Relaxed structures from a DFT study of the aqueous half-reaction [NiF3(H2O)3] + e⁻ ⇌ [NiF3(H2O)3]⁻

They can include metastable forms and fragments. Learned potentials proposed many of the starting structures.

A dissolved species (3 F, 6 H, 1 Ni and 3 O atoms, doublet), relaxed in B3LYP-D4 in a continuum of water:
13
pbc="F F F"
Ni -0.128 -0.203 0.329
F 0.495 -1.584 -0.659
F -0.725 1.235 1.246
F -0.371 -1.285 1.771
O 0.077 0.947 -1.243
O -2.103 -0.605 -0.349
O 1.856 0.232 0.956
H 0.106 1.883 -0.971
H 0.913 0.775 -1.712
H -2.641 -0.947 0.384
H -2.066 -1.335 -0.991
H 2.097 1.163 0.816
H 2.491 -0.277 0.423

A dissolved species (3 F, 6 H, 1 Ni and 3 O atoms, doublet), relaxed in B3LYP-D4 in a continuum of water:
13
pbc="F F F"
Ni -0.242 0.321 0.096
F -1.513 -0.958 -0.037
F -1.445 1.527 0.74
F 1.102 1.524 0.227
O 0.196 -0.354 2.062
O -0.644 0.983 -1.886
O 1.032 -0.948 -0.676
H 1.127 -0.194 2.291
H 0.075 -1.315 2.146
H -1.202 1.777 -1.835
H -1.188 0.326 -2.354
H 0.777 -1.866 -0.47
H 1.925 -0.824 -0.304

A dissolved species (3 F, 6 H, 1 Ni and 3 O atoms, doublet), relaxed in B3LYP-D4 in a continuum of water:
13
pbc="F F F"
Ni -0.23 0.038 0.457
F -1.677 0.191 -0.617
F -1.234 0.379 1.937
F 1.275 -0.104 1.446
O -0.606 -2.043 0.708
O 0.158 2.109 0.189
O 0.831 -0.404 -1.132
H 1.702 0.032 -1.125
H 1.112 2.295 0.209
H -0.049 -2.567 0.108
H -0.142 2.412 -0.685
H 0.379 -0.094 -1.938
H -1.518 -2.244 0.439

A dissolved species (3 F, 6 H, 1 Ni and 3 O atoms, doublet), relaxed in B3LYP-D4 in a continuum of water:
13
pbc="F F F"
Ni 0.188 0.484 -0.117
F 1.748 0.088 0.704
F 0.693 2.218 -0.352
F -1.401 0.792 -0.92
O 1.036 -0.023 -2.002
O -0.682 0.967 1.764
O -0.335 -1.393 0.104
H 0.33 -0.264 -2.624
H 1.594 -0.816 -1.934
H -1.628 0.746 1.778
H -0.29 0.447 2.486
H -1.301 -1.483 0.192
H 0.047 -1.765 0.92

A dissolved species (3 F, 6 H, 1 Ni and 3 O atoms, quartet), relaxed in B3LYP-D4 in a continuum of water:
13
pbc="F F F"
Ni -0.49 0.067 0.233
F -1.219 -0.747 -1.274
F -2.061 0.493 1.096
F 0.699 0.862 1.419
O 1.323 -0.571 -0.692
O -0.533 1.866 -0.825
O -0.458 -1.74 1.266
H 0.278 2.384 -0.687
H 2.04 0.065 -0.53
H -0.632 -1.614 2.214
H -0.58 1.704 -1.783
H 0.419 -2.158 1.22
H 1.214 -0.612 -1.657

A dissolved species (3 F, 4 H, 1 Ni and 2 O atoms, quartet), relaxed in B3LYP-D4 in a continuum of water:
10
pbc="F F F"
Ni -0.06 -0.012 -0.003
F -1.802 -0.496 -0.031
F 1.089 -0.737 1.187
F 0.589 1.209 -1.166
O 0.351 -1.582 -1.289
O -0.558 1.525 1.29
H 1.287 -1.615 -1.553
H 0.217 2.041 1.574
H -0.965 1.2 2.112
H -0.149 -1.533 -2.121

A dissolved species (3 F, 6 H, 1 Ni and 3 O atoms, quartet), relaxed in B3LYP-D4 in a continuum of water:
13
pbc="F F F"
Ni 0.22 -0.516 0.042
F 1.842 0.298 0.442
F -1.581 -0.806 -0.318
F 0.726 -2.272 0.274
O -0.333 1.505 -0.365
O -0.28 -0.348 2.062
O 0.75 -0.659 -1.967
H -1.275 1.651 -0.173
H 0.511 0.151 -2.449
H -1.22 -0.123 2.172
H 0.211 0.374 2.49
H 0.274 -1.376 -2.42
H 0.154 2.121 0.208

A dissolved species (3 F, 6 H, 1 Ni and 3 O atoms, quartet), relaxed in B3LYP-D4 in a continuum of water:
13
pbc="F F F"
Ni -0.029 0.097 0.593
F -1.334 1.314 0.077
F 1.337 -1.162 0.589
F -0.243 0.24 2.417
O 0.254 -0.053 -1.523
O -1.429 -1.446 0.529
O 1.379 1.636 0.63
H -1.009 -2.279 0.253
H 0.555 -0.948 -1.754
H 1.039 2.418 0.162
H -0.584 0.074 -2
H -2.125 -1.279 -0.129
H 2.191 1.388 0.156

A dissolved species with 12 outer waters (3 F, 30 H, 1 Ni and 15 O atoms, doublet), relaxed in B3LYP-D4 in a continuum of water:
49
pbc="F F F"
Ni 1.595 0.382 0.502
F 1.683 -1.32 -0.081
F 1.552 2.11 1.1
F 1.022 -0.222 2.146
O 2.19 1.027 -1.215
O -0.435 0.523 -0.148
O 3.62 0.2 1.093
H 1.476 1.585 -1.633
H 2.355 0.256 -1.84
H -0.738 -0.368 -0.471
H -0.478 1.129 -0.923
H 4.036 1.077 1.109
H 4.095 -0.31 0.377
O -0.705 -2.263 1.9
H -0.015 -1.562 1.985
H -1.495 -1.881 2.357
O -2.196 3.997 1.523
H -2.372 3.023 1.538
H -2.97 4.386 1.089
O -2.815 -0.964 3.09
H -2.768 -0.138 2.544
H -3.686 -1.343 2.896
O 0.14 4.137 0.034
H 0.68 3.445 0.477
H -0.713 4.136 0.532
O -1.215 -1.985 -0.737
H -1.075 -2.215 0.222
H -2.154 -2.139 -0.916
O -2.549 1.261 1.483
H -1.759 1.01 0.949
H -3.308 1.153 0.861
O -4.701 0.957 -0.219
H -4.798 0.033 -0.501
H -4.581 1.449 -1.047
O 2.725 -1.021 -2.783
H 1.969 -1.668 -2.751
H 2.908 -0.856 -3.72
O 4.748 -1.259 -0.867
H 4.095 -1.229 -1.605
H 5.569 -0.902 -1.238
O 0.67 -2.777 -2.613
H 0.181 -2.941 -3.433
H -0.013 -2.515 -1.951
O 0.062 2.437 -2.019
H -0.197 2.75 -2.898
H 0.006 3.208 -1.388
O 0.113 -4.744 2.768
H 0.416 -5.199 1.969
H -0.173 -3.852 2.454
